Relaxed structures from a DFT study of these cases:
- an O vacancy with added H near the interface of amorphous Al2O3 on amorphous In3GaZn2O8
- an O vacancy near the interface of amorphous Al2O3 on amorphous In3GaZn2O8

They can include metastable forms and reference structures, such as a clean host or a free molecule. Learned potentials proposed many of the starting structures, and made any amorphous part.

A periodic cell (Al52Ga10In30O158Zn20), relaxed in r2SCAN:
270
Lattice="11 0 0 0 11 0 0 0 26.1985" pbc="T T T"
O 7.533 9.476 0.236
O 0.34 10.116 0.192
In 8.199 3.538 0.371
O 5.506 7.135 0.531
In 2.501 3.758 0.6
Zn 3.566 0.371 0.788
Zn 6.966 0.244 0.858
O 9.229 5.203 0.923
Ga 5.687 5.258 1.022
O 5.943 3.204 1.133
In 3.459 7.474 1.102
In 9.397 9.159 1.084
O 1.324 7.775 1.164
O 3.811 5.231 1.383
In 0.083 6.07 1.413
Zn 10.995 2.487 1.604
O 9.13 2.275 1.692
O 3.254 9.695 1.717
O 3.249 2.079 1.89
Zn 1.322 9.765 1.957
O 1.005 4.019 2.256
O 5.803 0.139 2.413
O 9.416 7.518 2.377
O 0.817 0.839 2.524
O 8.799 10.594 2.514
Zn 8.433 5.766 2.632
O 6.51 5.655 2.693
In 5.277 2.144 2.778
O 3.937 7.279 3.157
Ga 2.282 1.591 3.444
Zn 4.06 5.21 3.382
Ga 10.273 0.152 3.473
Zn 8.815 2.794 3.51
O 0.539 6.555 3.592
O 0.184 9.492 3.593
In 4.252 9.498 3.558
O 7.119 2.008 3.903
O 9.401 4.571 3.958
Ga 10.157 7.768 4.09
In 7.214 10.741 4.119
O 3.493 0.413 4.231
O 4.661 3.565 4.173
O 6.131 8.951 4.153
In 0.597 4.474 4.299
Zn 2.284 7.166 4.272
In 6.351 6.916 4.516
O 10.026 1.582 4.557
O 2.602 5.33 4.787
O 1.733 2.62 4.874
O 8.493 7.179 4.967
O 2.907 8.764 5.188
Zn 1.135 9.542 5.338
O 8.825 10.231 5.495
In 6.266 2.923 5.582
O 6.789 5.043 5.633
O 6.259 0.518 5.924
O 10.815 8.15 5.864
Zn 4.228 0.514 6.014
In 8.904 5.083 5.998
In 3.11 3.938 6.146
O 0.045 4.883 6.291
O 5.111 7.001 6.253
In 9.139 1.106 6.407
Zn 1.17 1.61 6.496
O 4.458 2.396 6.555
O 8.124 3.014 6.656
In 8.827 8.482 6.767
O 1.248 10.683 6.844
Zn 0.335 6.618 7.046
In 3.813 8.299 7.116
Zn 5.826 5.549 7.273
O 10.614 1.899 7.543
O 9.311 6.53 7.596
O 4.233 10.345 7.623
O 2.081 2.914 7.719
O 1.731 7.795 7.88
O 7.103 8.807 7.903
In 6.368 10.812 7.937
O 4.144 4.739 8.024
Ga 0.918 9.526 8.209
O 8.281 0.636 8.296
In 3.982 2.567 8.62
In 7.738 2.844 8.731
O 10.146 9.278 8.79
O 5.904 1.748 8.866
O 6.813 4.856 8.857
In 0.378 3.066 9.034
Zn 8.561 5.75 9.178
O 4.252 8.063 9.294
O 9.472 4.017 9.562
Zn 2.282 7.493 9.813
In 6.523 8.23 9.815
O 1.762 9.704 9.872
In 3.877 10.193 9.867
O 3.109 1.175 9.958
In 4.793 5.219 9.98
In 9.24 0.149 10.061
O 5.996 10.261 10.193
Ga 10.139 8.18 10.336
O 10.76 1.485 10.414
O 8.49 7.323 10.388
O 1.79 3.8 10.459
O 0.487 6.974 10.604
Zn 1.298 0.412 10.721
O 4.608 3.274 10.689
O 7.963 1.827 10.777
Zn 5.985 1.652 10.854
O 6.004 6.519 11.037
O 3.133 6.206 11.149
Ga 2.974 2.635 11.366
In 9.149 3.296 11.551
O 9.956 9.639 11.556
In 1.207 5.353 11.755
Zn 7.802 6.611 12.13
O 3.762 9.526 12.06
In 4.505 7.512 12.159
O 2.034 1.309 12.262
O 10.854 3.784 12.477
O 5.52 1.19 12.632
O 8.044 4.745 12.593
O 6.308 8.491 12.664
Zn 5.683 10.323 12.75
O 3.198 3.638 13.137
Ga 9.969 9.04 13.308
O 8.761 7.661 13.538
In 2.488 9.337 13.64
O 0.657 8.328 13.785
O 0.912 5.563 13.934
Ga 1.945 1.601 14.022
O 3.647 7.115 14.004
Ga 5.691 2.216 14.13
O 3.588 2.552 14.09
Zn 4.129 5.109 14.098
O 5.811 4.065 14.155
Al 10.968 4.099 14.179
Al 7.637 4.254 14.248
O 7.765 2.405 14.38
In 7.092 8.401 14.608
O 1.564 10.931 14.608
O 6.342 10.344 14.698
O 9.557 10.078 14.848
O 0.811 2.732 14.884
Al 0.735 6.976 14.934
O 9.472 4.473 15.036
In 9.038 1.117 15.433
O 7.339 5.707 15.404
O 3.081 9.182 15.669
O 5.264 1.588 15.907
O 10.223 7.208 15.871
Al 3.687 7.49 15.916
Al 9.01 5.913 16.02
O 5.637 7.605 16.006
O 4.094 5.651 16.058
O 1.941 6.746 16.158
Al 6.09 0.034 16.266
Al 9.803 8.947 16.278
Al 1.907 10.392 16.326
O 2.9 3.435 16.541
Al 5.827 5.781 16.466
O 8.114 8.487 16.617
Al 1.204 2.594 16.719
Al 2.402 5.112 16.767
O 7.74 0.358 16.876
O 2.036 1.043 16.905
O 10.351 1.993 16.857
O 0.33 9.636 16.948
Al 4.503 2.821 16.999
O 0.549 4.287 17.127
O 5.757 4.103 17.277
O 5.473 9.808 17.395
Al 9.776 3.551 17.515
Al 6.578 8.269 17.503
O 8.873 5.107 17.586
O 8.04 2.822 17.905
O 3.828 7.688 17.898
O 6.647 6.374 18.012
Al 7.263 4.387 18.186
O 2.604 10.16 18.199
Al 7.859 1.174 18.439
Al 4.112 9.332 18.397
O 4.192 1.922 18.477
O 2.49 5.292 18.517
Al 2.517 1.049 18.747
Al 0.817 9.569 18.703
O 1.391 2.532 18.782
Al 2.694 6.936 19.018
Al 1.058 4.356 19.139
O 6.432 0.541 19.248
O 1.301 7.957 19.209
O 10.176 3.462 19.297
O 6.823 8.542 19.259
O 10.135 9.068 19.314
O 9.301 0.83 19.412
O 0.801 0.182 19.545
O 10.985 5.731 19.511
Al 10.853 1.801 19.555
Al 7.185 6.813 19.725
O 7.49 4.687 19.93
Al 5.018 1.475 20.014
Al 9.393 5.029 20.047
Al 10.63 7.417 19.966
O 8.882 6.8 20.099
O 4.515 9.308 20.175
Al 9.434 10.307 20.315
O 3.303 0.805 20.44
Al 6.345 9.95 20.357
O 3.412 6.763 20.609
O 1.801 4.284 20.92
O 5.899 6.358 20.869
O 5.863 2.785 20.974
O 7.936 10.195 21.132
O 0.418 1.879 21.277
Al 6.084 4.6 21.322
O 5.506 0.306 21.446
Al 4.814 7.714 21.375
Al 0.934 0.173 21.483
O 2.006 9.777 21.541
Al 3.738 10.383 21.554
O 9.77 4.657 21.735
Al 2.909 5.464 21.671
O 0.109 7.4 21.677
O 10.388 10.395 21.764
O 6.173 8.736 21.989
Al 1.335 3.069 22.115
O 4.331 4.534 22.197
Al 6.442 1.622 22.311
Al 1.658 8.144 22.422
Al 0.107 5.744 22.603
O 3.603 8.357 22.587
O 8.117 2.192 22.654
Al 7.532 9.538 22.72
O 7.135 4.801 22.821
O 1.894 6.309 22.832
Al 8.697 3.923 22.92
O 2.739 2.382 22.984
O 0.642 4.044 23.347
O 0.981 0.409 23.442
O 3.919 10.892 23.352
Al 4.109 3.365 23.506
O 8.972 8.883 23.514
Al 10.436 10.006 23.471
O 6.997 0.058 23.609
O 5.548 2.347 23.689
Al 2.603 0.865 23.91
O 5.001 6.485 23.907
O 0.72 8.804 23.881
O 9.983 5.892 23.971
Al 6.512 5.76 24.204
Al 4.116 7.922 24.213
Al 8.457 1.44 24.272
Al 5.366 10.799 24.39
Al 9.253 7.369 24.484
O 9.791 0.329 24.583
O 9.246 3.353 24.552
O 7.534 7.093 24.83
O 5.368 9.089 24.812
Al 10.937 4.016 24.95
O 3.964 3.395 25.275
O 2.789 8.052 25.339
Al 0.468 0.69 25.391
O 6.513 4.6 25.536
O 2.282 0.731 25.59
Al 5.626 2.574 25.599
Al 0.996 8.44 25.645
O 7.403 1.773 25.663
O 5.127 0.768 25.847
O 0.355 2.433 25.835
Al 6.53 8.202 25.821
O 10.237 7.822 25.855
O 0.997 5.027 25.959
